Relaxed structures: GaAs0.75Sb0.25/GaAs0.9375Sb0.0625 on AlAs0.875Sb0.125(001)

Each layer is strained to the substrate's lattice, and an alloy is one quasirandom cell.

A superlattice of the two layers (As41Ga48Sb7), relaxed in r2SCAN:
96
Lattice="8.1006 0 0 0 8.1006 0 0 0 34.3066" pbc="T T T"
Ga 0.073 4.036 0.645
Ga 4.056 0.001 0.75
Ga 8.096 0.014 0.734
Ga 3.971 4.052 0.67
As 2.012 0.014 2.127
As 2.007 4.033 2.118
As 6.092 0.023 2.181
Sb 6.088 4.043 2.176
Ga 1.958 6.075 3.485
Ga 2.021 2.021 3.565
Ga 6.18 6.173 3.641
Ga 6.078 1.946 3.713
As 0.074 6.091 5.045
As 0.054 2.01 5.051
As 3.995 2.006 5.053
Sb 4.012 6.087 5.056
Ga 0.11 0.002 6.471
Ga 0.092 4.048 6.455
Ga 3.955 3.955 6.533
Ga 3.938 0.089 6.556
As 2.004 0.016 8.006
Sb 6.091 0.014 8.006
As 2.006 4.034 7.999
Sb 6.09 4.035 8.008
Ga 2.009 2.013 9.426
Ga 2.024 6.089 9.406
Ga 6.089 2.024 9.619
Ga 6.071 6.075 9.598
As 0.056 2.009 10.91
As 3.995 2.013 10.912
As 0.053 6.091 10.909
As 3.992 6.09 10.911
Ga 0.03 0.015 12.34
Ga 0.108 4.036 12.263
Ga 3.935 4.052 12.29
Ga 4.021 0.001 12.358
As 6.092 0.024 13.738
Sb 6.088 4.041 13.744
As 2.01 0.015 13.785
As 2.005 4.033 13.785
Ga 1.943 6.078 15.148
Ga 2.02 2.018 15.228
Ga 6.176 6.177 15.2
Ga 6.076 1.941 15.279
As 0.009 2.006 16.665
As 4.038 2.002 16.669
As 0.02 6.096 16.664
Sb 4.046 6.092 16.659
Ga 0.02 0.005 18.095
Ga 4.056 3.962 18.132
Ga 8.097 4.046 18.06
Ga 4.031 0.081 18.172
As 2.009 0.015 19.546
As 6.091 0.014 19.51
As 2.012 4.035 19.5
As 6.091 4.034 19.503
Ga 2.012 2.034 20.929
Ga 6.09 2.025 20.92
Ga 2.025 6.067 20.91
Ga 6.075 6.074 20.901
As 4.053 2.028 22.315
As 8.099 2.029 22.312
As 4.052 6.072 22.314
As 8.098 6.072 22.313
Ga 4.05 0 23.721
Ga 8.1 0.015 23.698
Ga 8.098 4.035 23.703
Ga 4.051 4.05 23.725
As 2.008 0.015 25.111
As 6.091 0.015 25.111
As 2.008 4.035 25.111
As 6.091 4.035 25.111
Ga 2.02 2.026 26.55
Ga 6.079 2.027 26.547
Ga 1.937 6.075 26.474
Ga 6.162 6.073 26.471
As 4.052 2.028 27.962
As 8.098 2.028 27.961
Sb 4.052 6.071 27.96
As 8.098 6.072 27.959
Ga 8.094 0.004 29.365
Ga 4.057 0.087 29.44
Ga 0.001 4.046 29.381
Ga 4.049 3.963 29.455
As 2.01 0.014 30.779
As 6.09 0.016 30.814
As 2.01 4.033 30.824
As 6.09 4.033 30.821
Ga 2.011 1.999 32.207
Ga 6.091 2.023 32.231
Ga 2.025 6.098 32.188
Ga 6.074 6.077 32.207
As 0.012 2.003 33.608
As 4.039 2.007 33.608
As 0.01 6.096 33.606
As 4.038 6.095 33.607
